Relaxed structures from a DFT study of a vacancy of O beside a vacancy of O in the same plane in free-standing monolayer SnO

They can include metastable forms and reference structures, such as a clean host or a free molecule. Learned potentials proposed many of the starting structures, and made any amorphous part.

A slab (O48Sn50, charge +1, net moment 1 μB), relaxed in HSE06:
98
Lattice="18.8887 0 0 0 18.8887 0 0 0 18" pbc="T T F"
Sn 1.888 16.939 7.674
Sn 13.416 1.879 7.839
Sn 2.088 13.101 7.819
Sn 17.018 16.848 7.848
Sn 1.598 1.792 7.867
Sn 9.6 1.925 7.865
Sn 5.574 5.431 7.896
Sn 9.513 5.551 7.876
Sn 1.713 5.653 7.932
Sn 13.32 5.789 7.894
Sn 5.676 9.263 7.884
Sn 2.016 9.431 7.931
Sn 9.303 9.361 7.892
Sn 13.147 9.549 7.922
Sn 17.058 9.576 7.936
Sn 13.104 13.188 7.906
Sn 17.086 13.191 7.886
Sn 5.678 13.265 7.856
Sn 9.271 13.284 7.879
Sn 13.223 16.868 7.87
Sn 9.504 17.094 7.86
Sn 5.645 17.276 7.895
Sn 17.029 1.844 7.965
Sn 5.603 1.867 7.951
Sn 17.013 5.876 7.991
O 2.087 15.1 8.731
O 5.727 11.286 8.84
O 7.612 1.903 8.949
O 13.424 3.838 8.944
O 7.547 5.419 8.939
O 15.115 13.206 8.941
O 0.17 16.979 8.923
O 13.353 18.799 8.939
O 3.513 1.775 9.001
O 11.572 1.915 8.986
O 1.52 3.649 8.989
O 16.981 3.869 8.994
O 3.562 5.455 9.035
O 11.456 5.663 9.041
O 5.606 7.247 9.043
O 9.4 7.398 9.035
O 11.155 9.473 9.043
O 0.125 9.569 9.045
O 15.095 9.605 9.018
O 9.186 11.325 8.96
O 0.225 13.185 8.952
O 11.109 13.204 9.025
O 9.347 15.224 9.017
O 5.561 15.456 8.988
O 15.114 16.776 8.996
O 7.588 17.236 8.959
O 3.505 17.377 8.972
O 16.963 18.705 8.974
O 9.607 0.104 9.06
O 9.599 3.717 9.143
O 15.164 5.866 9.149
O 1.901 7.571 9.088
O 13.197 7.71 9.095
O 2.132 11.304 9.111
O 3.949 13.258 9.149
O 7.397 13.385 9.147
O 13.124 14.981 9.132
O 17.148 15.03 9.118
O 11.368 16.989 9.076
O 15.212 1.846 9.162
O 5.518 3.618 9.215
O 17.049 7.776 9.178
O 7.451 9.243 9.158
O 3.926 9.322 9.16
O 13.088 11.389 9.173
O 17.087 11.417 9.162
O 5.628 0.123 9.323
O 18.827 5.777 9.311
Sn 0.01 0.104 10.071
Sn 0.182 15.104 10.113
Sn 3.764 15.207 10.13
Sn 11.497 0.023 10.179
Sn 7.694 0.108 10.235
Sn 3.563 3.653 10.216
Sn 7.617 3.685 10.223
Sn 11.527 3.772 10.192
Sn 15.147 3.835 10.228
Sn 7.515 7.321 10.203
Sn 3.772 7.406 10.245
Sn 11.291 7.556 10.211
Sn 3.962 11.289 10.238
Sn 7.443 11.297 10.192
Sn 11.13 11.349 10.21
Sn 0.153 11.4 10.237
Sn 15.097 11.414 10.235
Sn 15.101 14.997 10.214
Sn 11.226 15.097 10.229
Sn 7.484 15.309 10.182
Sn 15.15 18.75 10.198
Sn 3.726 0.089 10.309
Sn 18.725 3.825 10.275
Sn 0.047 7.732 10.326
Sn 15.093 7.752 10.276

A slab (O48Sn50), relaxed in HSE06:
98
Lattice="18.8887 0 0 0 18.8887 0 0 0 18" pbc="T T F"
Sn 16.793 16.789 7.616
Sn 1.702 1.749 7.69
Sn 5.663 1.794 7.828
Sn 9.62 1.987 7.816
Sn 13.378 2.035 7.797
Sn 5.474 5.424 7.834
Sn 9.395 5.631 7.816
Sn 5.565 9.405 7.842
Sn 13.063 12.996 7.835
Sn 1.975 13.388 7.812
Sn 13.165 16.888 7.784
Sn 1.771 17.156 7.842
Sn 17.099 1.819 7.85
Sn 1.794 5.596 7.925
Sn 13.354 5.818 7.879
Sn 9.234 9.299 7.85
Sn 13.214 9.383 7.906
Sn 2.048 9.548 7.86
Sn 17.145 9.531 7.926
Sn 17.027 13.144 7.86
Sn 9.366 13.165 7.859
Sn 5.731 13.417 7.855
Sn 9.602 17.09 7.851
Sn 5.812 17.156 7.868
Sn 17.194 5.761 8.027
O 16.363 18.759 8.183
O 13.315 0.048 8.831
O 3.585 1.646 8.834
O 18.601 17.041 8.825
O 7.67 1.925 8.872
O 7.386 5.465 8.898
O 11.36 5.778 8.885
O 5.462 7.331 8.878
O 1.991 7.608 8.942
O 11.163 9.294 8.911
O 5.653 11.454 8.86
O 14.992 13.039 8.887
O 13.038 14.891 8.879
O 9.515 15.141 8.921
O 14.97 16.713 8.948
O 3.8 17.176 8.865
O 9.672 0.147 8.99
O 11.536 2.053 8.995
O 15.221 2.069 9.004
O 1.572 3.506 8.961
O 13.357 3.985 9.004
O 15.208 9.476 9.001
O 0.218 9.615 9.024
O 9.218 11.172 8.966
O 2.108 11.486 8.954
O 0.135 13.283 8.961
O 3.864 13.492 9.008
O 1.868 15.321 8.962
O 7.76 17.167 9.017
O 5.513 3.533 9.097
O 9.526 3.837 9.053
O 3.575 5.383 9.088
O 15.304 5.816 9.067
O 9.229 7.422 9.063
O 17.233 7.704 9.149
O 7.301 9.301 9.091
O 13.098 11.153 9.145
O 11.158 13.006 9.069
O 7.562 13.315 9.108
O 16.919 14.897 9.084
O 5.784 15.353 9.066
O 11.43 17.023 9.108
O 5.768 0.074 9.162
O 17.193 3.881 9.188
O 13.287 7.616 9.192
O 3.869 9.48 9.188
O 17.106 11.381 9.157
O 0.177 5.753 9.389
Sn 0.279 0.073 9.908
Sn 15.188 18.809 9.907
Sn 11.536 0.104 10.137
Sn 3.598 3.501 10.142
Sn 7.552 3.699 10.138
Sn 11.454 3.905 10.144
Sn 7.34 7.366 10.137
Sn 14.987 14.915 10.112
Sn 18.82 15.231 10.118
Sn 3.784 15.329 10.133
Sn 7.752 0.127 10.172
Sn 15.215 3.854 10.217
Sn 3.754 7.488 10.185
Sn 11.247 7.518 10.169
Sn 11.152 11.152 10.182
Sn 7.427 11.307 10.161
Sn 15.099 11.305 10.203
Sn 0.181 11.483 10.187
Sn 3.88 11.49 10.164
Sn 11.311 15.026 10.157
Sn 7.671 15.24 10.188
Sn 3.764 18.862 10.188
Sn 15.233 7.657 10.26
Sn 0.202 7.761 10.285
Sn 0.02 3.857 10.384

A slab (O48Sn50), relaxed in HSE06:
98
Lattice="18.8887 0 0 0 18.8887 0 0 0 18" pbc="T T F"
Sn 1.694 1.874 7.682
Sn 2.108 13.101 7.712
Sn 13.457 1.854 7.841
Sn 5.619 5.387 7.825
Sn 9.468 5.45 7.84
Sn 1.83 5.659 7.765
Sn 13.203 5.758 7.824
Sn 16.959 5.932 7.811
Sn 5.788 9.336 7.78
Sn 2.077 9.43 7.762
Sn 9.281 9.38 7.835
Sn 13.001 9.503 7.844
Sn 17 9.516 7.795
Sn 16.971 13.08 7.779
Sn 5.702 13.355 7.835
Sn 17.005 16.852 7.813
Sn 1.781 16.976 7.764
Sn 5.574 1.79 7.925
Sn 9.584 1.822 7.889
Sn 17.066 1.978 7.878
Sn 13.061 13.162 7.851
Sn 9.324 13.398 7.886
Sn 13.384 16.942 7.891
Sn 9.534 17.115 7.885
Sn 5.547 17.242 7.932
O 2.119 15.049 8.669
O 0.131 9.496 8.819
O 14.988 9.54 8.841
O 5.824 11.352 8.774
O 0.197 13.092 8.768
O 18.878 16.609 8.784
O 17.05 18.791 8.803
O 3.51 1.751 8.921
O 1.605 3.724 8.893
O 13.369 3.823 8.907
O 16.954 4.061 8.899
O 7.537 5.336 8.936
O 0.002 5.891 8.927
O 5.708 7.287 8.876
O 9.336 7.345 8.909
O 2.036 7.602 8.93
O 9.217 11.419 8.872
O 14.993 13.03 8.863
O 7.533 17.203 8.919
O 7.587 1.809 8.95
O 11.574 1.835 8.972
O 3.676 5.487 8.969
O 11.365 5.595 9.021
O 15.048 5.913 8.99
O 13.045 7.685 9.025
O 4.028 9.37 8.981
O 2.138 11.249 8.988
O 13.215 15.008 9.016
O 5.509 15.428 9.035
O 11.496 17.046 9.012
O 13.491 18.85 9.016
O 9.596 0.03 9.142
O 15.278 1.956 9.112
O 9.57 3.612 9.131
O 16.985 7.765 9.087
O 7.515 9.306 9.146
O 11.027 9.439 9.056
O 12.961 11.3 9.098
O 17.04 11.305 9.056
O 3.946 13.206 9.074
O 11.151 13.28 9.066
O 7.454 13.493 9.106
O 16.985 14.775 9.077
O 9.427 15.325 9.107
O 15.23 16.809 9.138
O 3.433 17.319 9.093
O 5.52 3.556 9.15
O 5.565 0.076 9.332
Sn 0.014 0.658 9.927
Sn 0.063 14.918 10.013
Sn 3.548 3.667 10.132
Sn 15.151 3.92 10.14
Sn 7.516 7.318 10.122
Sn 3.858 7.453 10.095
Sn 0.087 7.695 10.106
Sn 15.017 7.734 10.148
Sn 0.149 11.31 10.06
Sn 3.98 11.277 10.123
Sn 15.02 11.295 10.126
Sn 7.488 11.358 10.136
Sn 3.683 15.163 10.128
Sn 7.63 0.047 10.243
Sn 11.571 0.004 10.195
Sn 7.572 3.604 10.203
Sn 11.503 3.714 10.166
Sn 18.723 3.927 10.161
Sn 11.188 7.512 10.16
Sn 11.083 11.353 10.182
Sn 15.116 14.905 10.185
Sn 11.348 15.169 10.209
Sn 7.486 15.358 10.195
Sn 15.354 18.843 10.189
Sn 3.625 0.111 10.318

A slab (O48Sn50, charge -1, net moment 1 μB), relaxed in HSE06:
98
Lattice="18.8887 0 0 0 18.8887 0 0 0 18" pbc="T T F"
Sn 16.752 16.93 7.642
Sn 5.783 1.913 7.729
Sn 2.045 1.723 7.825
Sn 17.056 1.658 7.848
Sn 13.119 2.08 7.796
Sn 9.337 5.843 7.831
Sn 9.359 2.066 7.855
Sn 13.369 5.601 7.888
Sn 5.414 5.774 7.887
Sn 9.426 9.3 7.898
Sn 13.414 9.262 7.895
Sn 17.117 9.472 7.902
Sn 9.557 13.011 7.938
Sn 13.139 13.037 7.89
Sn 16.859 13.375 7.882
Sn 1.786 13.473 7.916
Sn 5.833 16.9 7.884
Sn 9.495 16.959 7.885
Sn 1.844 17.125 7.948
Sn 17.288 5.442 7.965
Sn 1.861 5.638 7.963
Sn 1.752 9.622 7.965
Sn 5.458 9.571 7.954
Sn 5.683 13.187 7.974
Sn 13.106 17.026 8.012
O 18.694 16.557 8.232
O 15.146 2.225 8.516
O 6.134 18.886 8.587
O 11.371 5.793 8.82
O 16.51 18.725 8.796
O 9.402 0.081 8.893
O 3.969 1.672 8.896
O 1.946 3.605 8.919
O 7.314 5.864 8.916
O 17.185 7.451 8.918
O 11.469 9.166 8.908
O 9.609 14.975 8.947
O 13.04 14.963 8.915
O 13.12 0.342 9.024
O 5.555 3.859 8.97
O 9.323 4.096 9.018
O 1.814 7.638 9.022
O 7.407 9.408 8.973
O 17.022 11.462 8.973
O 14.975 13.118 9.013
O 3.711 13.302 8.997
O 16.54 15.289 9.038
O 7.573 2.107 9.085
O 11.107 2.12 9.082
O 15.455 5.414 9.076
O 13.532 7.379 9.104
O 5.355 7.687 9.057
O 15.327 9.373 9.112
O 9.524 11.027 9.128
O 13.274 11.09 9.062
O 1.685 11.589 9.061
O 7.742 13.045 9.087
O 18.72 13.54 9.069
O 1.967 15.316 9.136
O 7.698 16.828 9.111
O 17.442 3.333 9.161
O 13.178 3.847 9.153
O 3.614 5.663 9.247
O 9.36 7.552 9.222
O 18.846 9.547 9.226
O 3.559 9.668 9.162
O 5.605 11.395 9.229
O 11.35 12.949 9.221
O 5.803 14.91 9.221
O 4.164 17.061 9.213
O 11.294 17.087 9.152
O 0.131 5.548 9.285
O 14.435 17.017 9.619
Sn 18.721 15.469 10.042
Sn 7.586 0.038 10.09
Sn 15.244 3.585 10.132
Sn 14.965 0.037 10.208
Sn 0.879 0.209 10.169
Sn 11.237 0.183 10.174
Sn 3.788 3.658 10.168
Sn 7.441 3.969 10.153
Sn 11.233 3.966 10.173
Sn 15.381 7.411 10.2
Sn 11.403 7.457 10.175
Sn 7.362 7.605 10.198
Sn 11.414 11.04 10.24
Sn 15.162 11.293 10.2
Sn 18.775 11.584 10.24
Sn 7.71 14.977 10.243
Sn 11.327 15.002 10.22
Sn 0.023 7.564 10.267
Sn 3.594 7.662 10.282
Sn 7.576 11.219 10.253
Sn 3.616 11.532 10.27
Sn 14.844 15.041 10.294
Sn 3.847 15.178 10.272
Sn 3.905 18.882 10.315
Sn 0.269 3.516 10.358

A slab (O48Sn50, charge -1, net moment 1 μB), relaxed in HSE06:
98
Lattice="18.8887 0 0 0 18.8887 0 0 0 18" pbc="T T F"
Sn 1.91 5.792 7.743
Sn 16.911 16.743 7.657
Sn 1.745 2.005 7.766
Sn 5.756 5.431 7.841
Sn 2.084 9.386 7.844
Sn 5.83 9.362 7.819
Sn 2.091 13.137 7.79
Sn 5.641 1.848 7.926
Sn 9.622 1.77 7.936
Sn 13.477 1.809 7.891
Sn 17.132 1.833 7.923
Sn 9.558 5.468 7.907
Sn 13.194 5.709 7.933
Sn 16.938 5.85 7.91
Sn 9.288 9.435 7.871
Sn 13.014 9.539 7.911
Sn 16.986 9.487 7.873
Sn 13.034 13.125 7.864
Sn 17.017 13.08 7.933
Sn 5.609 13.402 7.894
Sn 9.273 13.415 7.895
Sn 13.368 16.875 7.878
Sn 1.659 17.076 7.85
Sn 9.496 17.109 7.9
Sn 5.457 17.28 7.955
O 16.531 18.697 8.222
O 2.152 15.153 8.59
O 1.719 3.929 8.834
O 0.037 6.01 8.795
O 5.786 11.395 8.821
O 18.721 16.575 8.797
O 3.621 1.911 8.884
O 3.832 5.576 8.934
O 5.847 7.324 8.884
O 9.389 7.414 8.932
O 0.106 9.428 8.879
O 14.989 9.575 8.922
O 9.165 11.467 8.899
O 14.968 13.018 8.872
O 7.479 17.173 8.907
O 11.586 1.727 9.037
O 7.638 1.825 8.994
O 13.311 3.753 8.967
O 7.667 5.367 9.003
O 4.094 9.343 9.022
O 0.307 13.109 8.957
O 13.129 14.959 8.991
O 11.48 17.023 8.996
O 13.522 18.76 9.049
O 15.31 1.986 9.116
O 9.652 3.583 9.13
O 14.956 5.841 9.143
O 2.097 7.608 9.08
O 13.041 7.735 9.076
O 16.9 7.714 9.136
O 11.023 9.517 9.089
O 2.136 11.151 9.056
O 17.08 11.29 9.129
O 11.104 13.257 9.057
O 7.392 13.543 9.106
O 9.401 15.321 9.12
O 5.422 15.461 9.087
O 15.246 16.576 9.053
O 3.357 17.43 9.149
O 5.646 3.627 9.181
O 17.047 4.156 9.191
O 11.383 5.62 9.174
O 7.538 9.369 9.201
O 12.96 11.325 9.191
O 3.852 13.216 9.16
O 9.562 18.861 9.193
O 5.575 0.122 9.259
O 17.006 14.508 9.454
Sn 15.453 18.745 10.032
Sn 0.229 0.916 10.131
Sn 3.648 3.775 10.116
Sn 3.97 7.453 10.136
Sn 0.073 7.644 10.142
Sn 0.181 11.266 10.144
Sn 0.032 14.972 10.144
Sn 7.573 0.032 10.242
Sn 7.647 3.612 10.237
Sn 11.526 3.648 10.233
Sn 15.176 3.857 10.242
Sn 0.016 4.007 10.249
Sn 7.593 7.362 10.161
Sn 11.203 7.572 10.219
Sn 14.993 7.715 10.221
Sn 3.97 11.264 10.171
Sn 15.01 11.313 10.187
Sn 7.46 11.406 10.169
Sn 11.052 11.395 10.22
Sn 15.05 14.83 10.247
Sn 11.318 15.15 10.201
Sn 3.59 15.265 10.152
Sn 7.435 15.388 10.204
Sn 11.587 18.81 10.226
Sn 3.514 0.268 10.343

A slab (O48Sn50, charge -1, net moment 1 μB), relaxed in HSE06:
98
Lattice="18.8887 0 0 0 18.8887 0 0 0 18" pbc="T T F"
Sn 16.65 16.67 7.643
Sn 1.814 1.795 7.75
Sn 5.712 1.856 7.88
Sn 9.592 2.041 7.921
Sn 13.398 2.02 7.914
Sn 5.496 5.533 7.872
Sn 1.839 5.693 7.906
Sn 9.44 5.651 7.914
Sn 9.284 9.26 7.94
Sn 5.603 9.449 7.916
Sn 1.996 9.614 7.935
Sn 12.979 12.971 7.896
Sn 16.918 13.159 7.901
Sn 1.99 13.431 7.912
Sn 13.116 16.93 7.9
Sn 17.177 1.669 7.99
Sn 13.426 5.731 7.987
Sn 17.212 5.689 8.041
Sn 13.217 9.349 7.97
Sn 17.118 9.556 7.964
Sn 9.372 13.165 7.968
Sn 5.749 13.394 7.978
Sn 9.544 17.106 7.955
Sn 1.688 17.17 7.969
Sn 5.745 17.179 8.028
O 18.616 16.466 8.367
O 16.488 18.604 8.458
O 3.705 1.721 8.845
O 1.731 3.673 8.863
O 7.398 5.552 8.941
O 14.883 12.99 8.917
O 12.966 14.884 8.903
O 13.291 0.106 8.972
O 7.687 2.016 9.011
O 15.292 2.008 9.046
O 11.436 5.739 8.978
O 5.491 7.432 8.953
O 1.972 7.684 9.008
O 11.203 9.234 9.006
O 9.273 11.141 9.029
O 5.719 11.424 9.004
O 0.067 13.343 8.983
O 9.502 15.154 9.021
O 9.617 0.167 9.056
O 11.476 2.076 9.081
O 5.535 3.65 9.105
O 3.625 5.539 9.13
O 17.181 7.699 9.122
O 15.194 9.498 9.053
O 0.146 9.638 9.101
O 2.031 11.523 9.079
O 3.9 13.41 9.116
O 2.007 15.309 9.073
O 5.831 0.162 9.22
O 17.277 3.804 9.192
O 9.519 3.91 9.176
O 13.402 3.904 9.155
O 15.354 5.727 9.182
O 9.3 7.397 9.197
O 13.357 7.571 9.233
O 7.379 9.292 9.153
O 3.847 9.546 9.183
O 13.043 11.119 9.203
O 17.056 11.426 9.196
O 11.135 13.009 9.214
O 7.606 13.287 9.23
O 16.701 14.88 9.151
O 5.785 15.297 9.164
O 14.797 16.744 9.18
O 11.39 17.06 9.202
O 3.893 17.237 9.184
O 7.723 17.158 9.154
O 0.159 5.787 9.273
Sn 0.504 0.432 10.101
Sn 3.627 3.612 10.145
Sn 18.738 15.242 10.053
Sn 15.178 18.747 10.073
Sn 11.487 0.136 10.228
Sn 7.532 3.794 10.216
Sn 7.364 7.391 10.217
Sn 3.748 7.549 10.228
Sn 0.112 11.532 10.242
Sn 14.844 14.874 10.205
Sn 11.287 15.038 10.242
Sn 3.797 0.123 10.33
Sn 7.731 0.169 10.27
Sn 15.334 3.769 10.289
Sn 11.469 3.899 10.254
Sn 11.315 7.479 10.259
Sn 15.285 7.631 10.3
Sn 0.153 7.722 10.284
Sn 11.153 11.116 10.274
Sn 7.486 11.28 10.259
Sn 15.053 11.3 10.251
Sn 3.864 11.496 10.251
Sn 7.658 15.237 10.295
Sn 3.802 15.32 10.278
Sn 0.146 3.754 10.357

A slab (O48Sn50), relaxed in HSE06:
98
Lattice="18.8887 0 0 0 18.8887 0 0 0 18" pbc="T T F"
Sn 1.879 1.695 7.675
Sn 13.129 2.106 7.716
Sn 5.679 1.828 7.763
Sn 16.996 1.78 7.773
Sn 9.465 2.076 7.761
Sn 5.406 5.603 7.82
Sn 13.375 5.713 7.837
Sn 9.358 5.784 7.778
Sn 9.388 9.277 7.834
Sn 5.465 9.459 7.836
Sn 9.507 13.003 7.846
Sn 5.776 13.211 7.824
Sn 1.882 13.46 7.843
Sn 5.949 16.972 7.814
Sn 9.537 17.002 7.797
Sn 13.099 16.962 7.781
Sn 16.864 16.991 7.811
Sn 1.801 5.564 7.923
Sn 17.256 5.557 7.936
Sn 13.408 9.33 7.888
Sn 17.139 9.542 7.886
Sn 1.85 9.58 7.888
Sn 13.172 13.052 7.853
Sn 16.966 13.375 7.893
Sn 1.991 17.068 7.876
O 15.066 2.112 8.688
O 9.529 0.133 8.82
O 13.114 0.184 8.763
O 11.373 5.83 8.773
O 9.549 14.991 8.843
O 18.803 17.043 8.802
O 16.618 18.866 8.774
O 5.903 0.013 8.942
O 3.732 1.609 8.881
O 7.632 2.034 8.919
O 1.751 3.504 8.924
O 7.307 5.695 8.871
O 5.351 7.52 8.925
O 17.224 7.545 8.92
O 1.831 7.579 8.947
O 11.422 9.218 8.87
O 7.353 9.326 8.911
O 3.849 13.376 8.914
O 13.045 14.979 8.868
O 4.075 16.965 8.899
O 11.285 2.138 8.994
O 5.509 3.663 8.973
O 9.4 4.025 8.98
O 15.447 5.523 9.044
O 5.611 11.363 9.009
O 17.075 11.496 9.025
O 1.869 11.574 8.968
O 7.693 13.051 9.035
O 15.025 13.201 9.01
O 18.879 13.489 9.015
O 5.933 15.064 8.986
O 17.327 3.439 9.102
O 13.231 3.956 9.07
O 3.572 5.502 9.14
O 9.317 7.509 9.144
O 13.508 7.465 9.111
O 15.342 9.437 9.099
O 0.062 9.599 9.141
O 3.637 9.561 9.136
O 9.44 11.025 9.052
O 13.285 11.149 9.077
O 11.303 12.957 9.096
O 16.827 15.214 9.14
O 1.977 15.282 9.115
O 7.785 17 9.087
O 11.325 17.03 9.059
O 14.793 16.969 9.079
O 0.088 5.569 9.335
Sn 0.665 0.016 9.917
Sn 14.936 0.053 10.014
Sn 7.722 0.095 10.107
Sn 11.338 0.144 10.061
Sn 3.68 3.537 10.128
Sn 15.183 3.689 10.134
Sn 7.479 3.851 10.091
Sn 11.305 3.983 10.123
Sn 7.33 7.504 10.118
Sn 11.369 7.492 10.136
Sn 7.748 15.026 10.15
Sn 11.308 15.015 10.128
Sn 3.94 15.161 10.142
Sn 15.375 7.498 10.197
Sn 0.07 7.635 10.242
Sn 3.625 7.559 10.198
Sn 11.355 11.082 10.183
Sn 7.519 11.185 10.159
Sn 15.185 11.347 10.212
Sn 3.74 11.501 10.166
Sn 0.037 11.571 10.197
Sn 14.922 15.102 10.186
Sn 18.862 15.35 10.188
Sn 3.939 18.732 10.159
Sn 0.119 3.633 10.325

A slab (O48Sn50, charge -2), relaxed in HSE06:
98
Lattice="18.8887 0 0 0 18.8887 0 0 0 18" pbc="T T F"
Sn 16.869 16.67 7.542
Sn 17.178 1.701 7.81
Sn 1.76 2.198 7.816
Sn 1.996 5.861 7.77
Sn 13.479 1.768 7.898
Sn 16.964 5.784 7.91
Sn 5.863 9.374 7.914
Sn 16.974 9.476 7.949
Sn 13.037 13.113 7.926
Sn 2.068 13.168 7.898
Sn 9.271 13.416 7.943
Sn 13.366 16.862 7.877
Sn 1.574 17.114 7.911
Sn 9.465 17.095 7.908
Sn 9.61 1.769 7.98
Sn 5.612 1.876 8.012
Sn 5.804 5.44 7.973
Sn 9.586 5.463 8.018
Sn 13.221 5.642 8.023
Sn 2.069 9.375 7.951
Sn 9.308 9.44 7.975
Sn 13.042 9.544 8
Sn 5.563 13.421 7.976
Sn 5.402 17.304 8.009
O 16.409 18.62 8.021
Sn 17.036 13.102 8.114
O 0.046 6.271 8.463
O 2.172 15.194 8.612
O 18.613 16.426 8.741
O 1.764 4.085 8.934
O 5.794 11.412 8.906
O 7.466 17.119 8.908
O 3.596 1.969 8.97
O 15.375 1.956 9.034
O 13.301 3.661 8.99
O 5.918 7.369 8.977
O 9.422 7.415 9.041
O 0.077 9.406 8.975
O 14.999 9.607 9.004
O 9.17 11.493 8.977
O 14.943 13.037 8.977
O 13.092 14.977 8.992
O 15.292 16.466 8.985
O 11.462 17.03 8.982
O 11.574 1.664 9.06
O 7.67 1.861 9.052
O 7.702 5.367 9.14
O 3.952 5.615 9.093
O 16.81 7.654 9.127
O 4.116 9.355 9.09
O 0.336 13.128 9.128
O 11.116 13.248 9.1
O 7.374 13.569 9.139
O 9.411 15.306 9.14
O 13.546 18.716 9.08
O 5.644 0.132 9.227
O 9.7 3.578 9.194
O 2.149 7.592 9.189
O 13.076 7.745 9.15
O 11.034 9.525 9.191
O 2.111 11.11 9.178
O 17.087 11.286 9.223
O 3.816 13.204 9.239
O 5.376 15.487 9.168
O 3.274 17.483 9.232
O 9.524 18.834 9.195
O 5.674 3.616 9.322
O 17.17 4.202 9.298
O 11.427 5.61 9.272
O 14.894 5.743 9.304
O 7.577 9.401 9.311
O 12.964 11.326 9.278
O 16.993 14.35 9.778
Sn 15.539 18.724 9.945
Sn 0.18 0.982 10.038
Sn 0.047 7.535 10.125
Sn 7.545 0.019 10.248
Sn 3.676 3.813 10.233
Sn 4.017 7.482 10.242
Sn 3.963 11.269 10.249
Sn 7.464 11.444 10.242
Sn 11.31 15.168 10.213
Sn 3.537 15.368 10.213
Sn 7.416 15.405 10.235
Sn 11.58 18.772 10.235
Sn 7.675 3.587 10.335
Sn 11.568 3.583 10.282
Sn 15.292 3.778 10.262
Sn 7.632 7.384 10.27
Sn 11.251 7.565 10.304
Sn 15.001 7.658 10.29
Sn 0.177 11.227 10.258
Sn 15.009 11.315 10.279
Sn 11.059 11.415 10.294
Sn 15.01 14.849 10.319
Sn 0.004 15.003 10.254
Sn 3.178 0.344 10.44
Sn 0.118 3.927 10.458

A slab (O48Sn50, charge -2), relaxed in HSE06:
98
Lattice="18.8887 0 0 0 18.8887 0 0 0 18" pbc="T T F"
Sn 16.608 16.776 7.503
Sn 2.153 1.806 7.828
Sn 5.83 1.93 7.847
Sn 1.627 17.173 7.87
Sn 9.397 2.043 8.041
Sn 5.457 5.773 8.033
Sn 9.365 5.816 8.023
Sn 13.38 9.235 8.038
Sn 17.138 9.412 8.037
Sn 13.105 12.989 8.043
Sn 16.829 13.287 7.952
Sn 1.734 13.495 7.999
O 18.558 16.368 8.049
Sn 5.745 16.935 8.024
Sn 17.19 1.466 8.084
Sn 13.276 2.019 8.062
Sn 17.33 5.41 8.104
Sn 13.417 5.551 8.073
Sn 1.941 5.682 8.061
Sn 9.406 9.305 8.066
Sn 1.792 9.632 8.093
Sn 5.469 9.624 8.1
Sn 9.547 13.047 8.107
Sn 5.633 13.276 8.125
Sn 9.508 16.954 8.06
Sn 13.142 17.022 8.284
O 6.22 0.004 8.616
O 16.3 18.48 8.697
O 15.282 2.079 8.91
O 4.014 1.694 8.983
O 2.005 3.648 8.979
O 11.388 5.753 9.023
O 16.385 15.243 8.982
O 9.411 0.061 9.083
O 5.592 3.865 9.12
O 7.334 5.859 9.094
O 17.191 7.441 9.112
O 1.91 7.678 9.147
O 11.429 9.151 9.058
O 17.042 11.391 9.09
O 14.975 12.993 9.085
O 3.642 13.361 9.095
O 13.055 14.895 9.099
O 9.636 14.989 9.127
O 1.871 15.386 9.145
O 7.59 2.102 9.246
O 9.346 4.069 9.207
O 15.43 5.429 9.2
O 5.384 7.714 9.167
O 15.309 9.344 9.21
O 7.391 9.447 9.154
O 13.229 11.047 9.226
O 1.67 11.603 9.172
O 7.728 13.113 9.241
O 18.662 13.528 9.171
O 7.674 16.8 9.214
O 13.164 0.314 9.314
O 11.146 2.084 9.255
O 17.459 3.521 9.303
O 13.243 3.8 9.344
O 0.233 5.625 9.342
O 13.505 7.378 9.257
O -0.001 9.514 9.337
O 3.599 9.726 9.303
O 9.495 11.047 9.278
O 11.305 17.077 9.349
O 3.676 5.682 9.39
O 9.35 7.55 9.383
O 5.597 11.479 9.359
O 11.33 12.932 9.396
O 5.723 14.956 9.419
O 4.09 17.174 9.354
Sn 0.762 0.314 9.987
Sn 18.633 15.539 9.987
O 14.305 16.947 9.999
Sn 7.549 0.024 10.209
Sn 15.422 3.607 10.341
Sn 3.806 3.659 10.275
Sn 11.291 3.923 10.348
Sn 7.458 3.954 10.32
Sn 11.417 7.445 10.335
Sn 15.381 7.396 10.339
Sn 15.163 11.236 10.313
Sn 18.772 11.577 10.347
Sn 11.245 0.167 10.381
Sn 0.086 7.549 10.388
Sn 7.356 7.619 10.35
Sn 3.645 7.683 10.413
Sn 11.382 11.023 10.398
Sn 7.55 11.279 10.399
Sn 3.591 11.605 10.383
Sn 7.659 15.016 10.397
Sn 11.337 14.98 10.402
Sn 14.862 14.962 10.421
Sn 3.711 15.305 10.358
Sn 15.081 18.838 10.37
Sn 3.736 0.105 10.497
Sn 0.341 3.504 10.459
